Relaxed structures: amorphous Ge32Si16Te52

A learned potential made each cell by melting and quenching, and DFT then relaxed it at 0 K.

A cell of the glass, with its volume free (Ge32Si16Te52), relaxed in r2SCAN+rVV10:
100
Lattice="14.5023 0 0 0 14.5023 0 0 0 14.5023" pbc="T T T"
Te 13.936 1.378 0.144
Te 8.017 9.309 0.105
Te 13.467 7.699 0.212
Ge 3.046 1.24 0.423
Ge 3.009 3.744 0.395
Te 11.544 4.077 0.746
Si 1.204 14.151 0.728
Te 9.877 0.268 0.923
Te 11.651 11.161 0.853
Ge 10.148 6.254 1.381
Ge 0.972 4.556 1.52
Te 5.3 0.396 1.562
Si 5.016 4.269 1.592
Ge 6.86 2.634 2.038
Ge 9.388 10.426 2.099
Te 3.288 11.561 2.603
Te 7.492 12.169 2.596
Te 1.91 6.761 2.749
Te 5.542 8.331 2.84
Ge 0.276 13.532 2.832
Te 8.099 5.454 2.881
Si 12.904 11.958 2.916
Ge 11.491 0.767 2.976
Te 11.57 7.443 3.195
Si 0.571 3.118 3.402
Ge 4.315 5.789 3.536
Si 13.851 1.104 3.559
Te 3.001 2.464 3.805
Te 10.573 2.941 4.023
Te 13.784 9.843 4.074
Ge 9.803 9.087 4.168
Ge 7.713 7.695 4.26
Ge 4.806 10.363 4.372
Si 1.891 12.72 4.359
Te 11.131 13.066 4.373
Te 13.98 4.588 5.198
Ge 6.987 11.512 5.199
Te 6.71 2.835 5.324
Ge 1.223 6.788 5.608
Si 0.999 10.933 5.573
Te 5.237 13.636 5.653
Ge 2.408 0.061 5.931
Si 9.137 2.246 5.918
Te 13.957 0.697 6.085
Te 2.973 9.4 6.083
Ge 10.914 10.519 6.108
Te 10.211 5.817 6.323
Ge 2.449 2.968 6.544
Te 3.42 5.481 6.577
Te 6.598 7.621 6.678
Te 9.536 0.052 7.06
Si 5.918 1.112 7.094
Ge 14.44 3.068 7.368
Si 9.739 3.713 7.613
Te 12.131 8.704 7.755
Si 0.428 11.356 7.81
Te 8.9 10.886 7.993
Ge 4.395 11.52 8.041
Te 12.66 12.442 8.17
Te 2.174 13.144 8.348
Si 10.228 7.165 8.431
Te 4.069 2.018 8.492
Si 8.21 8.477 8.482
Ge 7.738 1.027 8.72
Te 11.825 3.141 8.856
Ge 3.667 7.115 9.016
Te 0.892 7.224 8.952
Te 7.746 3.717 9.128
Si 1.026 9.708 9.41
Ge 11.333 10.564 9.672
Te 5.781 13.203 9.826
Te 3.39 10.004 10.237
Te 11.172 5.899 10.429
Te 13.79 0.203 10.496
Te 6.713 8.453 10.457
Te 4.066 4.878 10.606
Ge 8.658 0.617 11.044
Te 13.893 10.084 11.308
Ge 7.088 11.221 11.296
Ge 3.44 12.77 11.516
Te 9.622 12.834 11.902
Te 10.4 2.41 12.01
Te 10.69 8.27 12.016
Te 14.45 4.613 12.074
Ge 0.441 1.869 12.226
Te 3.049 1.193 12.27
Ge 0.192 7.542 12.3
Ge 13.417 12.749 12.379
Te 6.69 1.399 12.612
Te 7.987 5.389 12.704
Ge 3.478 5.496 13.034
Ge 11.428 0.059 13.175
Te 2.646 7.94 13.301
Te 5.223 11.713 13.372
Te 1.269 12.189 13.664
Si 9.318 7.281 13.825
Ge 8.653 2.707 14.209
Ge 7.009 13.637 14.224
Te 5.769 6.064 14.414
Si 13.717 5.238 14.496

A cell of the glass, with its volume free (Ge32Si16Te52), relaxed in r2SCAN+rVV10:
100
Lattice="14.6362 0 0 0 14.6362 0 0 0 14.6362" pbc="T T T"
Te 0.579 8.197 0.241
Ge 2.673 3.484 0.713
Ge 14.556 4.082 0.759
Te 11.743 3.872 0.926
Te 12.447 10.88 0.896
Ge 7.432 4.468 1.146
Si 6.23 6.635 1.053
Ge 6.472 9.067 1.385
Te 9.815 6.945 1.517
Te 7.655 12.779 1.517
Ge 8.927 9.456 1.56
Te 3.699 6.486 1.701
Ge 8.228 0.854 1.797
Te 11.065 14.62 1.969
Te 1.117 14.29 2.072
Te 5.047 0.201 2.497
Ge 2.865 1.636 2.492
Te 13.923 5.75 2.707
Si 9.826 12.552 2.886
Ge 10.852 10.354 2.975
Te 3.203 10.73 3.29
Te 6.269 3.637 3.455
Si 5.381 9.328 3.507
Si 4.558 7.209 4.001
Ge 10.217 6.946 4.126
Te 14.161 8.801 4.185
Si 0.942 13.709 4.517
Te 8.383 1.021 4.579
Te 13.455 2.365 4.617
Te 10.276 4.348 4.621
Si 6.187 5.733 4.819
Te 13.241 12.77 4.8
Ge 0.367 4.573 4.881
Ge 5.501 0.958 5.05
Te 2.854 2.416 5.072
Te 8.983 12.998 5.203
Ge 8.059 7.238 5.256
Te 7.17 9.735 5.284
Si 2.622 12.186 5.287
Si 0.737 1.136 5.612
Ge 12.152 7.74 5.595
Te 2.838 7.637 5.798
Si 13.857 10.602 5.915
Te 4.828 13.002 6.224
Ge 13.415 5.78 6.535
Te 5.492 4.546 6.908
Si 10.064 4.619 7.14
Te 11.852 9.826 7.223
Te 11.425 0.08 7.312
Te 1.342 11.081 7.35
Te 9.196 6.951 7.621
Si 3.793 6.231 7.684
Ge 5.371 9.628 8.047
Te 0.761 1.267 8.161
Te 12.189 4.258 8.344
Te 0.198 7.202 8.285
Te 1.757 4.891 8.4
Te 8.465 3.206 8.525
Te 7.375 14.327 8.451
Ge 3.37 13.639 8.636
Si 9.624 0.986 8.847
Si 13.419 14.407 8.907
Te 7.892 9.847 9.127
Ge 14.195 12.089 9.398
Te 4.89 7.456 9.582
Si 5.106 0.428 9.839
Te 4.652 2.944 10.002
Te 4.603 11.537 10.042
Ge 7.865 12.222 10.122
Te 10.396 12.425 10.788
Te 1.324 13.503 10.859
Si 10.355 0.32 10.955
Si 12.679 0.448 11.086
Ge 2.033 3.022 11.194
Ge 13.228 6.159 11.214
Te 1.659 9.066 11.196
Ge 2.601 11.405 11.73
Te 12.312 8.633 11.824
Te 13.377 2.747 11.899
Te 10.556 5.624 12.023
Ge 6.395 12.181 12.152
Te 5.509 0.019 12.26
Ge 5.007 4.862 12.342
Te 2.318 5.546 12.322
Te 9.116 1.464 12.816
Ge 14.362 9.978 13.002
Te 13.311 13.479 12.976
Ge 11.032 3.284 13.158
Te 6.803 6.77 13.196
Ge 6.171 9.57 13.459
Te 9.004 9.865 13.546
Te 2.165 1.449 13.588
Ge 14.525 5.884 13.633
Ge 3.051 8.617 13.631
Ge 8.824 12.584 13.601
Ge 11.984 6.868 14.003
Te 3.134 11.379 14.226
Ge 14.228 1.592 14.462
Te 5.346 3.236 14.473
Ge 11.197 12.959 14.503

A cell of the glass, with its volume free (Ge32Si16Te52), relaxed in r2SCAN+rVV10:
100
Lattice="14.6509 0 0 0 14.6509 0 0 0 14.6509" pbc="T T T"
Te 3.56 4.092 0.075
Te 4.863 11.747 0.22
Te 2.459 0.761 0.468
Si 5.609 5.441 0.534
Si 2.669 12.926 0.495
Te 10.958 2.805 0.588
Te 2.753 7.907 0.745
Ge 12.768 4.796 1.069
Ge 4.854 1.962 1.29
Te 7.413 3.998 1.487
Te 11.701 12.013 1.468
Si 13.858 13.274 1.503
Te 5.263 7.568 1.89
Te 1.317 11.948 2.519
Te 8.678 7.024 2.638
Ge 1.51 6.833 2.741
Te 0.648 4.284 2.85
Te 13.629 0.73 2.85
Te 8.592 0.575 3.051
Te 13.976 8.145 3.244
Ge 1.698 1.446 3.59
Te 4.924 13.953 3.56
Te 7.379 11.257 3.821
Te 4.416 3.046 4.02
Ge 11.194 12.29 3.996
Ge 8.862 9.121 4.342
Ge 2.418 13.731 4.317
Si 8.977 13.133 4.384
Ge 7.513 5.89 4.743
Ge 3.012 6.936 4.665
Te 3.737 9.44 4.678
Te 11.269 3.24 4.897
Ge 4.979 5.455 4.984
Te 11.296 9.89 4.976
Te 12.942 13.843 5.213
Ge 7.652 1.518 5.376
Si 0.332 4.39 5.41
Ge 8.761 3.79 5.658
Ge 5.122 0.954 5.8
Si 14.247 7.824 5.759
Te 0.83 2.016 6.113
Si 12.835 4.644 6.327
Si 1.364 6.358 6.306
Te 7.86 7.898 6.413
Si 2.391 10.19 6.643
Ge 2.688 12.583 6.566
Te 14.504 10.13 6.725
Te 12.066 6.992 6.768
Te 8.878 14.07 6.813
Ge 11.385 12.834 7.544
Te 5.088 13.084 7.524
Te 4.924 5.624 7.642
Ge 11.984 1.626 7.715
Te 8.778 4.603 8.114
Te 0.821 13.536 8.095
Si 2.678 6.683 8.259
Te 9.994 10.686 8.357
Si 3.091 9.05 8.565
Te 13.378 3.784 8.657
Te 5.563 9.458 8.792
Ge 1.909 3.062 8.921
Te 4.756 2.29 8.976
Ge 10.234 2.732 9.232
Si 4.59 14.498 9.583
Te 12.158 14.253 9.758
Te 8.27 1.107 10.038
Te 1.378 10.218 10.166
Ge 2.302 14.083 10.153
Te 2.186 5.474 10.405
Si 9.758 11.448 10.732
Te 13.479 7.2 10.849
Ge 9.823 13.848 11.003
Te 1.305 1.59 11.17
Te 9.331 7.745 11.191
Ge 5.752 9.935 11.343
Ge 6.182 13.7 11.292
Te 10.897 4.099 11.403
Te 6.756 4.684 11.371
Si 2.408 12.109 11.539
Ge 4.414 3.218 11.705
Ge 8.155 10.06 11.892
Si 11.65 8.433 12.15
Te 11.895 10.974 12.057
Ge 1.191 8.238 12.194
Ge 4.693 11.965 12.242
Te 4.471 8.024 12.463
Ge 8.218 1.872 12.708
Ge 12.16 2.143 12.862
Te 5.694 1.031 13.038
Ge 6.421 6.478 13.215
Ge 14.269 6.456 13.396
Si 1.178 12.152 13.504
Te 9.743 14.415 13.519
Ge 8.981 4.173 13.623
Te 14.327 3.787 13.694
Te 14.006 13.907 13.699
Ge 8.693 7.28 13.909
Te 0.086 9.963 14.046
Te 11.928 7.453 14.501
Te 8.298 9.971 14.454

A cell of the glass, with its volume free (Ge32Si16Te52), relaxed in r2SCAN+rVV10:
100
Lattice="14.587 0 0 0 14.587 0 0 0 14.587" pbc="T T T"
Ge 2.616 13.145 0.035
Te 0.054 12.939 0.139
Te 9.708 7.746 0.289
Te 4.369 6.446 0.382
Te 7.041 10.622 0.437
Te 11.053 13.078 0.985
Si 9.58 0.57 1.053
Te 7.266 14.357 1.672
Te 1.548 9.54 1.781
Ge 6.405 2.788 1.944
Ge 11.523 9.286 1.884
Te 1.605 4.038 2.075
Ge 5.436 5.118 2.414
Te 3.799 12.869 2.417
Ge 2.7 1.113 2.532
Ge 8.499 11.884 2.563
Te 12.17 3.315 2.701
Ge 8.984 7.189 2.74
Te 13.04 7.065 2.782
Ge 14.452 13.3 2.821
Si 10.275 1.689 3.012
Si 1.65 11.666 3.241
Ge 3.022 7.963 3.296
Ge 10.851 5.54 3.505
Si 6.721 6.792 3.515
Ge 3.266 5.457 3.558
Te 5.433 8.973 3.572
Te 12.726 11.381 3.716
Te 8.451 3.263 3.881
Te 4.844 1.872 3.995
Te 9.723 9.315 3.995
Ge 7.258 0.219 4.558
Te 0.881 0.967 4.64
Te 6.523 12.161 4.699
Te 10.446 14.382 4.7
Ge 14.204 7.506 5.176
Ge 1.886 8.582 5.353
Ge 1.585 11.003 5.6
Te 14.535 4.912 5.781
Si 2.473 5.198 5.859
Te 6.566 5.788 5.875
Si 13.785 10.979 5.92
Te 11.004 5.851 6.106
Ge 12.467 0.738 6.446
Ge 9.396 2.541 6.524
Si 2.252 1.289 6.71
Si 8.783 4.922 6.816
Te 12.74 8.878 6.87
Te 4.04 14.09 6.91
Te 3.749 3.356 7.184
Te 3.061 7.244 7.248
Te 7.282 9.151 7.28
Ge 6.879 11.864 7.454
Te 9.544 12.222 7.48
Si 2.428 12.262 7.505
Te 7.275 1.185 7.589
Te 12.936 12.749 7.638
Si 9.137 14.4 8.639
Te 0.638 1.255 8.67
Si 0.622 13.319 8.684
Te 11.122 1.385 8.786
Ge 0.084 6.287 8.911
Ge 5.975 6.502 9.068
Te 3.579 10.679 9.131
Te 8.748 5.9 9.227
Si 8.527 8.462 9.344
Te 12.568 4.872 9.848
Ge 3.294 3.093 9.871
Te 10.573 9.833 9.916
Te 5.796 4.013 10.21
Ge 1.856 5.11 10.368
Te 14.571 8.624 10.356
Si 8.871 13.864 10.903
Te 4.045 14.471 10.912
Si 2.945 12.212 11.047
Te 0.427 12.504 11.072
Te 7.365 11.831 11.203
Te 6.756 8.237 11.261
Te 3.351 7.038 11.359
Ge 12.169 8.389 11.508
Te 11.29 13.463 11.453
Te 7.736 1.18 12.103
Ge 11.97 5.941 12.136
Ge 5.742 5.782 12.343
Ge 1.319 4.28 12.666
Ge 1.241 8.298 12.763
Te 11.723 2.464 12.925
Ge 8.754 9.944 13.035
Ge 2.93 0.668 13.211
Te 0.529 1.785 13.217
Te 3.715 11.085 13.207
Ge 10.641 11.688 13.305
Te 12.739 10.025 13.502
Ge 6.069 12.727 13.49
Te 14.28 6.118 13.682
Si 9.451 1.966 13.77
Te 4.63 2.513 14.06
Te 8.543 4.236 14.406
Ge 11.232 4.772 14.403
Si 2.934 4.371 14.504

A cell of the glass, with its volume free (Ge32Si16Te52), relaxed in r2SCAN+rVV10:
100
Lattice="14.541 0 0 0 14.541 0 0 0 14.541" pbc="T T T"
Si 3.466 11.434 0.004
Si 4.958 2.198 0.075
Si 10.925 7.776 0.16
Te 2.559 13.748 0.475
Te 9.166 9.534 0.637
Ge 12.074 14.008 0.576
Te 0.993 2.59 0.722
Te 9.752 5.687 0.845
Ge 7.531 7.315 0.83
Si 4.934 14.537 0.78
Ge 8.301 0.82 0.895
Ge 13.795 4.688 1.276
Te 2.937 7.514 1.269
Ge 3.362 3.505 1.375
Te 13.034 8.105 1.471
Ge 11.896 10.499 1.96
Te 4.555 10.48 2.099
Te 11.925 2.83 2.258
Ge 13.61 0.699 2.377
Te 14.422 11.575 2.621
Te 10.239 13.329 2.574
Ge 6.601 12.119 2.835
Ge 4.518 6.764 3.305
Te 5.2 14.48 3.301
Ge 7.501 1.384 3.399
Te 6.929 7.724 3.436
Te 0.577 5.446 3.515
Ge 4.247 4.319 3.639
Te 6.819 3.904 3.822
Ge 1.857 9.829 3.786
Ge 12.201 14.098 4.11
Te 1.125 1.077 4.257
Ge 10.271 2.937 4.406
Te 10.133 9.446 4.64
Si 13.511 12.26 4.884
Te 14.087 8.556 5.031
Te 11.177 5.428 5.176
Ge 9.212 12.017 5.263
Te 3.782 8.029 5.494
Ge 13.779 4.693 5.636
Te 2.663 11.718 5.582
Si 0.835 13.443 5.569
Te 6.529 11.471 5.65
Te 8.216 0.583 5.897
Te 11.78 1.297 6.067
Te 3.19 3.919 6.067
Ge 14.351 2.276 6.48
Ge 13.443 10.579 6.642
Te 4.133 0.409 6.65
Si 0.126 6.701 6.698
Si 2.458 6.264 6.759
Si 11.162 9.845 6.911
Si 6.318 13.771 6.851
Te 7.899 6.891 7.208
Si 10.195 5.949 7.536
Te 9.693 11.641 7.968
Te 0.471 13.922 8.015
Ge 12.046 13.302 8.25
Ge 11.384 7.88 8.341
Ge 0.634 11.169 8.444
Te 9.349 2.091 8.895
Te 13.94 7.529 8.984
Te 5.114 10.206 8.952
Te 3.21 6.881 9.126
Te 1.603 2.918 9.207
Te 5.783 3.229 9.234
Ge 4.247 0.758 9.33
Ge 10.537 4.416 9.403
Te 6.63 13.7 9.436
Te 13.159 3.753 9.586
Ge 6.757 6.417 9.659
Ge 11.08 0.345 10
Te 12.948 11.439 10.093
Si 2.492 4.846 10.523
Si 6.63 8.819 10.514
Ge 10.406 8.083 10.649
Ge 7.487 1.448 10.841
Te 2.328 13.161 10.756
Si 3.802 11.191 10.895
Te 9.009 5.856 11.137
Si 12.5 1.833 11.196
Te 8.763 10.049 11.153
Si 4.463 3.88 11.261
Ge 2.89 9.046 11.745
Te 9.561 13.94 11.898
Ge 14.459 12.435 12.148
Te 14.337 0.642 12.39
Te 3.759 1.774 12.443
Te 12.222 8.005 12.51
Te 1.254 5.635 12.604
Te 5.513 5.567 12.794
Ge 5.169 11.539 12.817
Te 11.222 3.13 12.937
Te 5.453 8.901 12.857
Te 1.446 10.091 13.794
Te 12.225 11.721 13.924
Ge 10.374 0.888 13.96
Te 7.315 3.007 14.307
Ge 3.296 5.443 14.296
Te 6.846 13.173 14.296

A cell of the glass, with its volume free (Ge32Si16Te52), relaxed in r2SCAN+rVV10:
100
Lattice="14.7353 0 0 0 14.7353 0 0 0 14.7353" pbc="T T T"
Si 0.076 7.34 0.393
Te 13.594 1.209 0.577
Si 3.814 4.368 0.823
Te 13.436 9.466 0.772
Si 2.099 2.843 0.86
Si 9.868 0.354 0.959
Te 5.977 3.112 1.143
Te 1.861 12.638 1.058
Te 10.417 2.821 1.343
Te 13.781 5.192 1.343
Te 5.991 11.815 1.345
Ge 2.122 7.853 1.502
Te 7.196 7.251 1.649
Ge 9.635 8.158 1.603
Te 9.873 10.669 2.263
Ge 0.25 10.981 2.303
Te 3.501 6.03 2.695
Si 6.975 13.3 3.112
Te 1.626 2.126 3.187
Si 1.735 9.368 3.327
Te 9.352 14.272 3.284
Te 11.234 6.94 3.372
Te 5.178 0.27 3.837
Te 4.021 9.927 4.133
Te 13.716 12.283 4.191
Ge 0.449 4.344 4.252
Ge 1.463 13.613 4.252
Ge 12.552 9.637 4.392
Te 13.263 2.437 4.666
Te 5.45 4.173 4.864
Te 7.637 8.008 5.074
Te 0.165 8.254 5.129
Te 7.181 11.943 5.244
Te 9.353 3.999 5.252
Si 9.635 6.551 5.288
Ge 3.022 11.981 5.447
Ge 3.591 2.191 5.749
Ge 5.066 13.334 5.852
Ge 3.672 5.975 6.099
Ge 7.151 2.519 6.21
Ge 11.738 3.482 6.426
Te 1.24 0.213 6.579
Te 1.879 4.057 6.747
Si 11.701 9.442 6.782
Si 10.823 7.258 7.171
Te 9.806 0.154 7.279
Te 12.798 5.708 7.382
Si 0.879 9.236 7.472
Ge 7.037 7.602 7.637
Ge 2.361 11.156 7.642
Te 9.826 10.883 7.651
Ge 5.3 5.837 8.03
Si 4.418 1.851 8.084
Si 11.241 1.943 8.216
Te 5.565 14.308 8.253
Te 6.412 10.171 8.438
Ge 1.106 13.104 8.414
Te 13.403 9.734 8.643
Te 6.476 3.506 8.686
Te 1.715 7.2 8.74
Ge 13.358 12.829 8.76
Te 13.522 1.141 9.009
Te 9.167 6.994 9.086
Ge 10.596 13.058 9.146
Ge 3.984 10.479 9.376
Te 10.339 3.467 9.966
Te 2.806 1.968 10.086
Ge 3.383 8.333 10.403
Ge 2.097 14.194 10.409
Te 5.351 6.632 10.536
Ge 8.452 9.962 10.685
Te 8.249 12.748 10.739
Te 13.771 12.068 11.411
Te 3.781 12.251 11.427
Te 6.052 1.307 11.606
Ge 13.209 1.323 11.654
Ge 8.58 0.428 11.976
Ge 10.709 1.871 12.002
Te 14.432 3.63 12.088
Ge 0.199 14.294 12.091
Ge 2.201 8.927 12.471
Te 8.012 4.857 12.621
Te 0.325 7.129 12.644
Te 6.555 9.81 12.65
Te 10.631 9.9 12.834
Ge 1.517 11.307 12.754
Te 3.847 5.056 13.136
Te 11.513 6.067 13.082
Ge 5.909 3.403 13.259
Ge 10.245 3.755 13.605
Ge 7.419 7.352 13.731
Ge 7.371 12.159 13.848
Si 9.843 7.738 13.951
Te 3.034 0.92 14.258
Te 7.689 0.216 14.443
Te 11.365 13.453 14.376
Si 0.785 14.511 14.428
Si 0.043 3.363 14.584
Te 3.769 8.99 14.586
Si 9.651 11.538 14.594
